Relaxed crystal structures

Nb2PtAl3 (P63/mmc), relaxed in r2SCAN:
{"group": "P6_3/mmc", "cell": {"a": 5.198, "c": 7.988}, "sites": [["Nb", "4f", "1/3", "2/3", 0.0729], ["Pt", "2a", 0, 0, 0], ["Al", "6h", 0.8292, 0.6584, 0.25]]}

Nb7Al9 (P4/mmm), relaxed in r2SCAN:
{"group": "P4/mmm", "cell": {"a": 5.639, "c": 8.306}, "sites": [["Nb", "1a", 0, 0, 0], ["Nb", "1c", 0.5, 0.5, 0], ["Nb", "2e", 0, 0.5, 0.5], ["Nb", "1b", 0, 0, 0.5], ["Nb", "2f", 0, 0.5, 0], ["Al", "1d", 0.5, 0.5, 0.5], ["Al", "8r", 0.2501, 0.2501, 0.2509]]}

Nb3Al (P63/mmc), relaxed in r2SCAN:
{"group": "P6_3/mmc", "cell": {"a": 5.84, "c": 4.765}, "sites": [["Nb", "6h", 0.8349, 0.6698, 0.25], ["Al", "2c", "1/3", "2/3", 0.25]]}

Nb3Al (Cmcm), relaxed in r2SCAN:
{"group": "Cmcm", "cell": {"a": 6.193, "b": 9.578, "c": 4.706}, "sites": [["Nb", "4c", 0, 0.1333, 0.25], ["Nb", "8g", 0.2397, 0.3922, 0.25], ["Al", "4c", 0, 0.656, 0.25]]}

Zr2Al3C4 (P63/mmc), no spin, relaxed in r2SCAN:
{"group": "P6_3/mmc", "cell": {"a": 3.347, "c": 22.218}, "sites": [["Zr", "4f", "1/3", "2/3", 0.5587], ["Al", "2c", "1/3", "2/3", 0.25], ["Al", "4e", 0, 0, 0.1598], ["C", "2a", 0, 0, 0], ["C", "2b", 0, 0, 0.25], ["C", "4f", "1/3", "2/3", 0.129]]}
